Relaxed structures: In0.5Ga0.5As0.9375P0.0625/In0.0625Al0.9375As on InP(001)

Each layer is strained to the substrate's lattice, and an alloy is one quasirandom cell.

A superlattice of the two layers (Al22As47Ga10In16P), relaxed in r2SCAN:
96
Lattice="8.3226 0 0 0 8.3226 0 0 0 33.9416" pbc="T T T"
In 0.025 4.175 0.707
Ga 4.141 4.186 0.706
In 0.029 8.305 0.707
In 4.14 8.311 0.714
As 6.135 4.162 2.112
As 6.248 0.01 2.231
As 2.192 4.245 2.199
As 2.085 8.231 2.319
In 2.125 2.114 3.735
In 6.194 2.125 3.735
Ga 2.125 6.201 3.695
In 6.207 6.208 3.716
As 0.114 6.136 5.101
As 8.321 2.193 5.23
As 4.054 6.239 5.221
As 4.158 2.076 5.371
Ga 0.041 4.205 6.601
Ga 4.127 4.206 6.636
In 0.035 8.289 6.603
Ga 4.12 8.271 6.649
As 6.256 4.276 7.914
As 2.073 4.174 8.024
As 6.148 8.209 8.019
As 2.17 8.319 8.128
Ga 2.111 2.118 9.413
In 6.209 2.114 9.403
Ga 2.06 6.213 9.431
Ga 6.259 6.207 9.419
P -0.001 6.238 10.674
As 0.107 2.075 10.795
As 4.158 6.144 10.776
As 4.051 2.186 10.901
In 0.036 4.239 12.249
Ga 4.118 4.212 12.278
In 0.045 8.234 12.255
In 4.123 8.283 12.297
As 6.139 4.176 13.644
As 2.18 4.284 13.778
As 6.256 8.316 13.773
As 2.074 8.196 13.905
In 2.111 2.117 15.26
In 6.208 2.127 15.254
Ga 2.125 6.198 15.315
In 6.204 6.202 15.278
As 0.09 6.115 16.694
As 8.319 2.201 16.769
As 4.078 6.234 16.827
As 4.161 2.082 16.884
In 0.013 8.3 18.142
Al 0.016 4.177 18.187
Al 4.146 4.17 18.197
Al 4.144 8.309 18.186
As 6.244 4.18 19.534
As 2.08 4.162 19.57
As 2.166 8.32 19.634
As 6.153 8.305 19.6
Al 2.091 2.092 20.931
Al 6.23 2.093 20.898
Al 2.092 6.229 20.937
Al 6.229 6.23 20.929
As 4.169 2.088 22.275
As 8.314 2.078 22.255
As 4.163 6.234 22.289
As 8.32 6.244 22.267
Al 4.164 0.002 23.623
Al 8.32 0.002 23.618
Al 4.164 4.159 23.617
Al 8.32 4.159 23.613
As 2.079 0.001 24.975
As 6.243 0 24.978
As 2.089 4.159 24.953
As 6.233 4.16 24.957
Al 2.093 2.092 26.311
Al 6.229 2.092 26.311
Al 2.094 6.23 26.312
Al 6.229 6.23 26.312
As 8.321 2.167 27.616
As 8.321 6.155 27.62
As 4.162 2.077 27.683
As 4.163 6.245 27.69
Al 4.164 4.157 29.037
Al 8.32 4.158 29.046
Al 4.164 0.004 29.053
In 8.319 0.002 29.09
As 2.085 4.157 30.389
As 6.237 4.152 30.405
As 2.201 0.003 30.517
As 6.12 0.009 30.533
Al 2.114 2.116 31.797
Al 6.205 2.116 31.83
Al 2.116 6.206 31.78
Al 6.206 6.207 31.791
As 0.004 6.239 33.047
As 0.017 2.08 33.086
As 4.14 2.19 33.204
As 4.157 6.138 33.166
